Relaxed surfaces of BaRu2Ga9 (P6/mmm)

Miller indices refer to the conventional cell with roughly a = 8.3 Å, c = 4.0 Å. A slab's termination, or an adsorbate's site, needn't be the most stable one. Unless it was free, the lattice is the bulk crystal's, which may come from another functional.

A (20-21) slab (4 Ba, 36 Ga and 8 Ru atoms), relaxed in RPBE with the first 20 atoms held:
48
Lattice="8.3558 0 0 4.1779 10.7802 0 0 0 25.6335" pbc="T T F"
Ga 2.604 3.433 11.249
Ga 5.752 3.433 11.249
Ga 2.089 0.533 11.476
Ga 6.267 0.533 11.476
Ga 4.178 5.923 11.476
Ba 8.356 5.923 11.476
Ga 5.752 8.413 11.702
Ga 10.959 8.413 11.702
Ga 8.356 2.424 12.363
Ru 4.178 10.503 12.37
Ga 4.178 1.603 13.27
Ru 4.178 4.304 13.264
Ga 2.604 6.394 13.931
Ga 5.752 6.394 13.931
Ga 2.089 3.494 14.158
Ga 6.267 3.494 14.158
Ga 4.178 8.884 14.158
Ba 8.356 8.884 14.158
Ga 1.574 0.594 14.384
Ga 6.782 0.594 14.384
Ga 8.356 6.785 7.946
Ru 8.356 9.322 8.242
Ga 6.116 8.358 8.511
Ga 10.596 8.358 8.511
Ga 2.448 0.307 8.669
Ga 5.908 0.307 8.669
Ga 4.178 3.31 8.778
Ba 8.356 2.849 8.94
Ga 2.657 5.563 8.955
Ga 5.699 5.563 8.955
Ga 4.178 10.226 9.614
Ru 4.178 7.58 9.734
Ru 4.178 1.317 10.33
Ga 8.356 9.303 10.704
Ga 8.356 5.504 14.93
Ru 8.356 2.71 15.304
Ru 4.178 7.227 15.899
Ga 4.178 4.582 16.02
Ba 4.178 1.178 16.694
Ga 5.699 9.244 16.678
Ga 11.013 9.244 16.678
Ga 8.356 0.717 16.856
Ga 1.73 3.719 16.965
Ga 6.626 3.719 16.965
Ga 6.116 6.449 17.122
Ga 10.596 6.449 17.122
Ru 8.356 5.485 17.392
Ga 8.356 8.022 17.688

A (20-21) slab with C added as an adsorbate (4 Ba, 1 C, 36 Ga and 8 Ru atoms), relaxed in RPBE with the first 24 atoms held:
49
Lattice="8.3558 0 0 4.1779 10.7802 0 0 0 25.6335" pbc="T T F"
Ga 8.356 6.785 6.696
Ru 8.356 9.322 6.992
Ga 6.116 8.358 7.261
Ga 10.596 8.358 7.261
Ga 2.448 0.307 7.419
Ga 5.908 0.307 7.419
Ga 4.178 3.31 7.528
Ba 8.356 2.849 7.69
Ga 2.657 5.563 7.705
Ga 5.699 5.563 7.705
Ga 4.178 10.226 8.364
Ru 4.178 7.58 8.484
Ru 4.178 1.317 9.08
Ga 8.356 9.303 9.454
Ga 2.604 3.433 9.999
Ga 5.752 3.433 9.999
Ga 2.089 0.533 10.226
Ga 6.267 0.533 10.226
Ga 4.178 5.923 10.226
Ba 8.356 5.923 10.226
Ga 5.752 8.413 10.452
Ga 10.959 8.413 10.452
Ga 8.356 2.424 11.113
Ru 4.178 10.503 11.12
Ga 4.178 1.669 11.814
Ru 4.179 4.335 12.096
Ga 2.612 6.443 12.735
Ga 5.745 6.442 12.736
Ga 2.011 3.477 12.813
Ga 6.347 3.479 12.813
Ga 4.176 8.891 12.91
Ba 8.357 8.933 12.884
Ga 1.51 0.646 13.128
Ga 6.846 0.647 13.128
Ga 8.357 5.487 13.627
Ru 8.357 2.74 14.085
Ga 4.178 4.75 14.777
Ru 4.179 7.358 14.769
Ba 4.177 1.396 15.245
Ga 5.677 9.436 15.458
Ga 11.035 9.434 15.457
Ga 1.834 3.788 15.637
Ga 6.522 3.788 15.636
Ga 8.355 0.864 15.703
Ga 6.261 6.738 15.872
Ga 10.452 6.735 15.871
Ru 8.356 5.357 16.108
C 8.355 7.192 16.495
Ga 8.355 9.157 16.686

A (20-21) slab with C added as an adsorbate (4 Ba, 1 C, 36 Ga and 8 Ru atoms), relaxed in RPBE with the first 24 atoms held:
49
Lattice="8.3558 0 0 4.1779 10.7802 0 0 0 25.6335" pbc="T T F"
Ga 8.356 6.785 6.696
Ru 8.356 9.322 6.992
Ga 6.116 8.358 7.261
Ga 10.596 8.358 7.261
Ga 2.448 0.307 7.419
Ga 5.908 0.307 7.419
Ga 4.178 3.31 7.528
Ba 8.356 2.849 7.69
Ga 2.657 5.563 7.705
Ga 5.699 5.563 7.705
Ga 4.178 10.226 8.364
Ru 4.178 7.58 8.484
Ru 4.178 1.317 9.08
Ga 8.356 9.303 9.454
Ga 2.604 3.433 9.999
Ga 5.752 3.433 9.999
Ga 2.089 0.533 10.226
Ga 6.267 0.533 10.226
Ga 4.178 5.923 10.226
Ba 8.356 5.923 10.226
Ga 5.752 8.413 10.452
Ga 10.959 8.413 10.452
Ga 8.356 2.424 11.113
Ru 4.178 10.503 11.12
Ga 4.178 1.759 11.856
Ru 4.178 4.414 12.213
Ga 5.872 6.435 12.65
Ga 10.84 6.435 12.65
Ba 8.356 9.03 12.734
Ga 1.97 3.503 12.863
Ga 6.386 3.503 12.863
Ga 4.178 8.88 12.906
Ga 1.487 0.659 13.14
Ga 6.868 0.659 13.14
Ga 8.356 5.571 13.637
Ru 8.356 2.743 14.254
Ru 4.178 7.077 14.545
Ga 4.178 4.492 14.869
Ba 4.178 1.115 15.345
Ga 5.698 9.138 15.373
Ga 11.014 9.138 15.373
Ga 8.356 0.599 15.655
Ga 1.821 3.618 15.745
Ga 6.535 3.618 15.745
Ga 6.152 6.403 15.817
Ga 10.559 6.403 15.817
Ga 8.356 7.978 16.098
Ru 8.356 5.294 16.454
C 8.356 4.891 18.097

A (20-21) slab with O added as an adsorbate (4 Ba, 36 Ga, 1 O and 8 Ru atoms), relaxed in RPBE with the first 24 atoms held:
49
Lattice="8.3558 0 0 4.1779 10.7802 0 0 0 25.6335" pbc="T T F"
Ga 8.356 6.785 6.696
Ru 8.356 9.322 6.992
Ga 6.116 8.358 7.261
Ga 10.596 8.358 7.261
Ga 2.448 0.307 7.419
Ga 5.908 0.307 7.419
Ga 4.178 3.31 7.528
Ba 8.356 2.849 7.69
Ga 2.657 5.563 7.705
Ga 5.699 5.563 7.705
Ga 4.178 10.226 8.364
Ru 4.178 7.58 8.484
Ru 4.178 1.317 9.08
Ga 8.356 9.303 9.454
Ga 2.604 3.433 9.999
Ga 5.752 3.433 9.999
Ga 2.089 0.533 10.226
Ga 6.267 0.533 10.226
Ga 4.178 5.923 10.226
Ba 8.356 5.923 10.226
Ga 5.752 8.413 10.452
Ga 10.959 8.413 10.452
Ga 8.356 2.424 11.113
Ru 4.178 10.503 11.12
Ga 4.196 1.723 11.857
Ru 4.196 4.416 12.199
Ga 2.491 6.393 12.629
Ga 5.899 6.44 12.607
Ga 2.04 3.411 12.859
Ga 6.382 3.496 12.865
Ga 4.013 8.823 12.851
Ba 8.376 8.942 12.857
Ga 1.462 0.598 13.147
Ga 6.847 0.639 13.124
Ga 8.389 5.509 13.669
Ru 8.372 2.719 14.149
Ru 4.265 7.073 14.536
Ga 4.244 4.412 14.839
Ga 5.612 9.206 15.139
Ba 4.185 1.049 15.408
Ga 8.227 0.636 15.594
Ga 11.11 9.034 15.59
O 7.529 9.323 15.634
Ga 1.792 3.586 15.745
Ga 6.65 3.608 15.794
Ga 10.71 6.234 15.785
Ga 6.184 6.321 15.78
Ru 8.405 5.408 16.122
Ga 8.591 7.881 16.396

A (20-21) slab with O added as an adsorbate (4 Ba, 36 Ga, 1 O and 8 Ru atoms), relaxed in RPBE with the first 24 atoms held:
49
Lattice="8.3558 0 0 4.1779 10.7802 0 0 0 25.6335" pbc="T T F"
Ga 8.356 6.785 6.696
Ru 8.356 9.322 6.992
Ga 6.116 8.358 7.261
Ga 10.596 8.358 7.261
Ga 2.448 0.307 7.419
Ga 5.908 0.307 7.419
Ga 4.178 3.31 7.528
Ba 8.356 2.849 7.69
Ga 2.657 5.563 7.705
Ga 5.699 5.563 7.705
Ga 4.178 10.226 8.364
Ru 4.178 7.58 8.484
Ru 4.178 1.317 9.08
Ga 8.356 9.303 9.454
Ga 2.604 3.433 9.999
Ga 5.752 3.433 9.999
Ga 2.089 0.533 10.226
Ga 6.267 0.533 10.226
Ga 4.178 5.923 10.226
Ba 8.356 5.923 10.226
Ga 5.752 8.413 10.452
Ga 10.959 8.413 10.452
Ga 8.356 2.424 11.113
Ru 4.178 10.503 11.12
Ga 4.162 1.723 11.897
Ru 4.156 4.446 12.229
Ga 5.866 6.45 12.606
Ga 10.829 6.451 12.612
Ba 8.362 9 12.781
Ga 6.304 3.427 12.858
Ga 2.016 3.485 12.907
Ga 4.2 8.874 12.906
Ga 1.544 0.64 13.117
Ga 6.848 0.615 13.122
Ga 8.316 5.534 13.654
Ru 8.351 2.682 14.061
Ru 4.162 7.028 14.517
Ga 4.261 4.422 14.872
Ga 5.692 9.12 15.346
Ga 11.033 9.126 15.321
Ga 8.375 0.599 15.541
Ba 4.252 0.967 15.579
Ga 6.665 3.65 15.728
Ga 10.566 6.356 15.771
Ga 6.079 6.37 15.865
Ga 1.458 3.502 15.985
O 3.295 3.191 16.103
Ru 8.346 5.467 16.087
Ga 8.329 7.989 16.336

A (20-21) slab (4 Ba, 36 Ga and 8 Ru atoms), relaxed in RPBE with the first 24 atoms held:
48
Lattice="8.3558 0 0 4.1779 10.7802 0 0 0 25.6335" pbc="T T F"
Ga 8.356 6.785 6.696
Ru 8.356 9.322 6.992
Ga 6.116 8.358 7.261
Ga 10.596 8.358 7.261
Ga 2.448 0.307 7.419
Ga 5.908 0.307 7.419
Ga 4.178 3.31 7.528
Ba 8.356 2.849 7.69
Ga 2.657 5.563 7.705
Ga 5.699 5.563 7.705
Ga 4.178 10.226 8.364
Ru 4.178 7.58 8.484
Ru 4.178 1.317 9.08
Ga 8.356 9.303 9.454
Ga 2.604 3.433 9.999
Ga 5.752 3.433 9.999
Ga 2.089 0.533 10.226
Ga 6.267 0.533 10.226
Ga 4.178 5.923 10.226
Ba 8.356 5.923 10.226
Ga 5.752 8.413 10.452
Ga 10.959 8.413 10.452
Ga 8.356 2.424 11.113
Ru 4.178 10.503 11.12
Ga 4.18 1.734 11.846
Ru 4.176 4.425 12.211
Ga 5.872 6.442 12.629
Ga 10.834 6.437 12.629
Ba 8.359 8.982 12.783
Ga 2.006 3.462 12.878
Ga 6.349 3.471 12.875
Ga 4.169 8.885 12.905
Ga 1.498 0.625 13.134
Ga 6.853 0.633 13.129
Ga 8.353 5.517 13.678
Ru 8.353 2.692 14.153
Ru 4.175 7.07 14.516
Ga 4.175 4.468 14.87
Ba 4.173 1.135 15.333
Ga 5.696 9.137 15.349
Ga 11.004 9.139 15.355
Ga 8.347 0.607 15.61
Ga 1.744 3.645 15.773
Ga 6.606 3.641 15.77
Ga 6.113 6.369 15.81
Ga 10.588 6.375 15.809
Ru 8.352 5.416 16.12
Ga 8.347 7.959 16.306
